Relaxed point defects in Ba3Se2O9 (P63/mmc)

Each is one defect in a periodic cell, named by the atoms that it adds and removes. Nearby atoms may have rearranged, and its site needn't be the most stable one. Unless it was free, the lattice is the bulk crystal's, which may come from another functional.

K in place of one Ba atom (Ba17KO54Se12, charge +3, atomic moments summing to 1.7 μB), loosely relaxed in r2SCAN:
84
Lattice="8.5482 4.9353 0 0 9.8706 0 0 0 14.0675" pbc="T T T"
Ba 5.66 6.42 0.698
Ba 0.094 6.557 0.745
Ba 3.021 1.803 0.754
O 0.04 1.651 0.964
O 1.418 8.993 0.984
O 7.182 9.027 1.004
O 4.292 9.175 0.976
O 1.565 4.2 1.214
O 4.239 4.19 1.3
O 2.916 6.484 1.25
O 7.392 4.334 1.642
Se 0.314 10.036 1.644
Se 5.746 9.523 1.68
O 5.891 11.178 1.726
Se 2.862 4.963 2.041
O 5.681 8.457 2.97
O 1.181 10.517 2.992
Ba 0.043 3.28 3.31
O 2.841 3.608 3.376
O 1.639 5.684 3.354
Ba 2.845 8.258 3.44
Ba 5.596 3.332 3.544
O 4.051 5.689 3.484
O 4.202 10.731 3.884
O 8.511 13.068 3.926
O 7.468 5.782 4.316
O 6.903 10.188 4.474
Se 2.801 5.036 4.762
Se 5.336 10.262 5.017
Se 8.282 14.346 4.972
O 1.464 4.234 5.492
O 4.059 4.244 5.622
O 2.742 6.548 5.6
O 4.69 8.901 5.697
O 1.196 9.661 5.686
O 5.388 11.572 6.02
O 7.116 13.762 5.996
Ba 2.67 1.953 6.339
Ba 0.013 6.355 6.348
Ba 5.533 6.403 6.278
O 8.351 7.327 6.28
O 7.632 8.351 6.277
Ba 2.832 8.243 8.061
O 7.248 5.668 8.333
O 0.068 8.32 8.35
O 6.972 10.581 8.341
Ba 5.702 13.118 8.272
O 2.881 3.438 8.425
O 1.565 5.714 8.408
O 4.181 5.714 8.389
O 5.648 8.32 8.401
O 1.33 10.621 8.397
O 4.311 10.577 8.379
K 0.029 3.309 8.8
Se 0.003 9.844 9.128
Se 5.656 9.852 9.146
Se 2.871 4.958 9.186
O 4.089 4.252 10.549
O 2.881 6.332 10.54
Ba 0.018 6.566 10.51
Ba 5.724 6.597 10.512
O 1.199 9.154 10.547
O 5.694 11.275 10.485
Ba 2.836 11.504 10.524
O 7.341 14.076 10.467
O 1.688 4.258 10.603
O 8.536 6.285 10.584
O 4.494 9.189 10.567
O 6.888 9.198 10.594
Se 2.87 4.945 11.913
Se 0.025 9.86 11.889
Se 5.717 9.877 11.904
O 2.893 3.423 12.704
O 7.221 5.634 12.686
O 1.56 5.719 12.7
O 4.2 5.705 12.682
O 5.704 8.366 12.712
O 1.336 10.61 12.695
O 4.416 10.693 12.683
O 7.013 10.681 12.701
Ba 5.727 13.163 12.652
O 8.521 13.264 12.675
Ba 0.027 3.283 12.824
Ba 2.878 8.234 12.797
